Relaxed point defects in Zn3BeS4 (R3m)

Each is one defect in a periodic cell, named by the atoms that it adds and removes. Nearby atoms may have rearranged, and its site needn't be the most stable one. Unless it was free, the lattice is the bulk crystal's, which may come from another functional.

O in place of one S atom (Be7OS27Zn21, charge +2), loosely relaxed in r2SCAN:
56
Lattice="-9.3052 3.2234 0 -1.8611 9.6703 0 0 -4.2979 -12.1986" pbc="T T T"
Zn -3.676 2.123 -12.171
S -1.74 3.186 -11.48
S -1.796 -3.308 -11.383
S -7.391 -0.033 -11.398
S -5.532 3.189 -11.364
S -7.354 6.394 -11.413
S -3.653 -0.043 -11.343
S -9.281 3.182 -11.35
Be -1.508 3.601 -9.529
Be -4.229 -0.341 -9.445
Be -8.76 2.833 -9.448
Be -7.361 6.368 -9.353
Be -7.37 -0.045 -9.32
Be -5.622 3.193 -9.303
Be -3.735 6.464 -9.329
S -9.239 0.959 -8.659
S -5.587 1.04 -8.665
S -7.418 4.219 -8.656
S -5.583 7.446 -8.66
S -9.066 7.539 -8.7
O -2.667 3.507 -8.594
S -4.012 4.407 -8.486
Zn -9.353 7.502 -6.373
Zn -9.275 1.047 -6.313
Zn -5.624 1.023 -6.322
Zn -7.442 4.229 -6.305
Zn -5.651 7.499 -6.31
Zn -3.827 4.364 -6.132
Zn -1.907 1.069 -5.777
S -1.878 -1.143 -5.522
S -7.446 2.118 -5.478
S -3.805 2.164 -5.484
S -1.875 5.345 -5.499
S -9.286 5.363 -5.523
S -7.489 8.571 -5.511
S -5.683 5.397 -5.394
Zn -7.436 2.104 -3.154
Zn -1.839 5.327 -3.161
Zn -9.269 5.381 -3.164
Zn -3.699 8.512 -3.154
Zn -7.41 8.57 -3.195
Zn -3.733 2.132 -3.132
Zn -5.58 5.364 -3.078
S -9.294 3.215 -2.393
S -9.271 9.617 -2.36
S -5.543 9.635 -2.369
S -5.586 3.197 -2.324
S -1.845 3.183 -2.318
S -7.435 6.449 -2.302
S -3.685 6.394 -2.289
Zn -9.234 3.202 -0.102
Zn -9.184 9.614 -0.072
Zn -5.517 9.61 -0.067
Zn -1.813 3.123 -0.009
Zn -5.539 3.181 -0.039
Zn -7.39 6.413 -0.022

O in place of one S atom (Be7OS27Zn21, charge -2), loosely relaxed in r2SCAN:
56
Lattice="-9.3052 3.2234 0 -1.8611 9.6703 0 0 -4.2979 -12.1986" pbc="T T T"
Zn -5.572 -1.085 -12.16
Zn -7.447 2.153 -12.195
Zn -3.704 2.154 -12.067
Zn -1.853 5.34 -12.139
Zn -9.344 5.363 -12.078
S -1.868 -3.23 -11.351
S -7.429 0.017 -11.358
S -3.688 -0.042 -11.333
S -9.338 3.169 -11.35
S -5.601 3.24 -11.335
S -7.441 6.436 -11.333
S -1.86 3.23 -11.185
Be -3.194 -0.376 -9.311
Be -9.8 2.833 -9.302
Be -7.355 0.094 -9.228
Be -5.68 3.292 -9.2
Be -7.444 6.421 -9.212
Be -3.765 6.38 -9.22
Be -1.823 3.507 -9.034
O -1.848 0.058 -8.809
S -9.303 0.913 -8.605
S -5.649 1.229 -8.622
S -7.47 4.368 -8.613
S -3.796 4.388 -8.608
S -5.597 7.388 -8.591
S -9.204 7.703 -8.623
Zn -1.807 1.795 -7.614
Zn -0.062 -2.124 -6.252
Zn -5.579 1.132 -6.322
Zn -7.467 4.342 -6.303
Zn -3.736 4.259 -6.265
Zn -9.283 7.497 -6.292
Zn -5.514 7.546 -6.232
S -3.639 2.087 -5.577
S -9.375 5.336 -5.553
S -1.853 -0.969 -5.488
S -7.456 2.166 -5.431
S -5.578 5.374 -5.4
S -1.853 5.373 -5.437
S -7.436 8.621 -5.448
Zn -3.716 2.11 -3.295
Zn -9.307 5.323 -3.269
Zn -3.711 8.562 -3.221
Zn -7.446 2.144 -3.126
Zn -5.57 5.364 -3.095
Zn -1.872 5.372 -3.131
Zn -7.459 8.603 -3.14
S -1.859 3.187 -2.371
S -9.309 3.21 -2.269
S -5.549 3.192 -2.29
S -7.471 6.431 -2.315
S -5.57 9.662 -2.318
S -3.712 6.449 -2.216
S -9.319 9.663 -2.226
Zn -1.867 3.188 -0.081
Zn -5.591 9.667 -0.007

O in place of one S atom (Be7OS27Zn21, charge -1, atomic moments summing to 0.5 μB), loosely relaxed in r2SCAN:
56
Lattice="-9.3052 3.2234 0 -1.8611 9.6703 0 0 -4.2979 -12.1986" pbc="T T T"
Zn -5.556 -1.089 -12.154
Zn -7.46 2.137 -12.195
Zn -1.85 5.321 -12.154
Zn -3.707 2.146 -12.096
Zn -9.323 5.339 -12.112
S -1.861 -3.252 -11.365
S -7.43 -0.006 -11.365
S -3.666 -0.038 -11.32
S -9.34 3.169 -11.342
S -5.603 3.218 -11.346
S -7.434 6.424 -11.346
S -1.85 3.194 -11.2
Be -3.132 -0.332 -9.301
Be -9.727 2.954 -9.256
Be -7.394 0.066 -9.246
Be -5.701 3.226 -9.226
Be -7.443 6.398 -9.241
Be -3.739 6.363 -9.242
Be -1.84 3.497 -9.097
O -1.807 0.186 -8.732
S -9.316 0.939 -8.632
S -5.665 1.175 -8.636
S -7.495 4.333 -8.627
S -3.766 4.326 -8.613
S -5.567 7.398 -8.613
S -9.25 7.625 -8.621
Zn -1.855 1.327 -7.004
Zn -0.039 -2.112 -6.298
Zn -5.612 1.118 -6.349
Zn -7.444 4.33 -6.321
Zn -3.73 4.302 -6.282
Zn -9.298 7.544 -6.296
Zn -5.534 7.552 -6.271
S -1.853 -0.913 -5.573
S -3.677 2.119 -5.575
S -9.36 5.362 -5.571
S -7.436 8.626 -5.463
S -7.457 2.174 -5.436
S -5.577 5.392 -5.423
S -1.864 5.403 -5.443
Zn -3.711 2.119 -3.256
Zn -9.319 5.322 -3.251
Zn -3.718 8.599 -3.259
Zn -7.44 2.146 -3.124
Zn -5.577 5.378 -3.109
Zn -1.872 5.385 -3.129
Zn -7.463 8.591 -3.147
S -1.855 3.199 -2.374
S -9.316 3.206 -2.29
S -5.548 3.208 -2.298
S -7.483 6.425 -2.323
S -3.717 6.477 -2.255
S -5.574 9.66 -2.339
S -9.312 9.665 -2.25
Zn -1.859 3.18 -0.076
Zn -5.585 9.646 -0.015

O in place of one S atom (Be7OS27Zn21), loosely relaxed in r2SCAN:
56
Lattice="-9.3052 3.2234 0 -1.8611 9.6703 0 0 -4.2979 -12.1986" pbc="T T T"
Zn -5.519 -1.031 -12.144
Zn -3.75 2.16 -12.099
Zn -9.28 5.368 -12.137
S -1.86 -3.208 -11.371
S -7.426 0.033 -11.378
S -5.631 3.25 -11.368
S -7.421 6.474 -11.352
S -3.634 0.013 -11.259
S -9.369 3.231 -11.293
S -1.85 3.262 -11.332
Be -1.843 3.87 -9.405
Be -7.408 0.127 -9.269
Be -5.738 3.225 -9.27
Be -7.412 6.419 -9.269
Be -3.728 6.427 -9.251
Be -3.121 -0.213 -9.207
Be -9.743 3.089 -9.176
S -5.659 1.186 -8.651
S -9.281 7.639 -8.65
O -1.811 0.354 -8.569
S -9.326 1.02 -8.632
S -3.723 4.348 -8.646
S -7.49 4.359 -8.632
S -5.545 7.454 -8.615
Zn -1.86 0.881 -6.588
Zn -5.628 1.07 -6.368
Zn -9.299 1.038 -6.304
Zn -7.443 4.281 -6.331
Zn -3.705 4.256 -6.305
Zn -5.586 7.449 -6.282
Zn -9.327 7.51 -6.314
S -3.667 2.055 -5.605
S -9.383 5.311 -5.608
S -1.864 -1.14 -5.46
S -7.449 8.574 -5.494
S -7.451 2.139 -5.444
S -5.571 5.306 -5.434
S -1.863 5.349 -5.442
Zn -3.709 2.113 -3.254
Zn -9.325 5.344 -3.265
Zn -7.465 8.585 -3.173
Zn -7.424 2.138 -3.128
Zn -5.581 5.357 -3.111
Zn -1.869 5.378 -3.125
Zn -3.716 8.563 -3.135
S -1.86 3.197 -2.374
S -9.298 3.225 -2.333
S -5.541 3.2 -2.293
S -7.481 6.43 -2.341
S -9.309 9.659 -2.265
S -5.584 9.655 -2.342
S -3.722 6.433 -2.236
Zn -1.857 3.228 -0.07
Zn -9.294 3.275 -0.031
Zn -7.508 6.477 -0.002
Zn -5.582 9.685 -0.02

O in place of one S atom (Be7OS27Zn21, charge +1, atomic moments summing to 0.4 μB), loosely relaxed in r2SCAN:
56
Lattice="-9.3052 3.2234 0 -1.8611 9.6703 0 0 -4.2979 -12.1986" pbc="T T T"
S -7.514 0.047 -11.401
S -3.695 -0.041 -11.415
S -9.334 3.245 -11.413
S -5.53 3.241 -11.399
S -1.879 3.299 -11.403
S -7.385 6.496 -11.393
O -3.768 5.354 -9.524
Be -7.474 -0.011 -9.316
Be -3.738 0.047 -9.317
Be -5.657 3.1 -9.316
Be -1.789 3.119 -9.319
Be -9.277 3.291 -9.313
Be -7.427 6.484 -9.306
Be -3.728 6.798 -9.103
S -5.625 1.041 -8.692
S -1.84 1.07 -8.683
S -9.286 1.204 -8.671
S -3.72 3.973 -8.66
S -7.415 4.34 -8.709
S -9.311 7.528 -8.697
S -5.604 7.663 -8.659
Zn -7.445 4.335 -6.378
Zn -9.3 7.538 -6.368
Zn -9.303 1.129 -6.32
Zn -5.604 1.097 -6.348
Zn -1.842 1.105 -6.343
Zn -3.722 4.313 -6.292
Zn -5.6 7.589 -6.312
S -1.862 -1.034 -5.5
S -7.44 2.201 -5.506
S -3.727 2.157 -5.518
S -9.291 5.402 -5.514
S -5.579 5.414 -5.536
S -1.852 5.407 -5.534
S -7.464 8.634 -5.489
Zn -7.451 2.181 -3.186
Zn -3.73 2.185 -3.191
Zn -9.294 5.414 -3.198
Zn -5.586 5.404 -3.205
Zn -1.853 5.401 -3.2
Zn -7.442 8.633 -3.168
Zn -3.724 8.611 -3.189
S -1.857 3.241 -2.361
S -9.324 3.268 -2.353
S -5.592 3.26 -2.354
S -3.716 6.465 -2.358
S -7.434 6.481 -2.347
S -9.305 9.705 -2.337
S -5.558 9.712 -2.334
Zn -0.058 0.07 -0.062
Zn -1.839 3.133 -0.06
Zn -3.684 6.419 -0.053
Zn -5.623 3.277 -0.045
Zn -7.444 6.505 -0.041
Zn -9.295 9.726 -0.023
Zn -5.579 9.671 -0.044
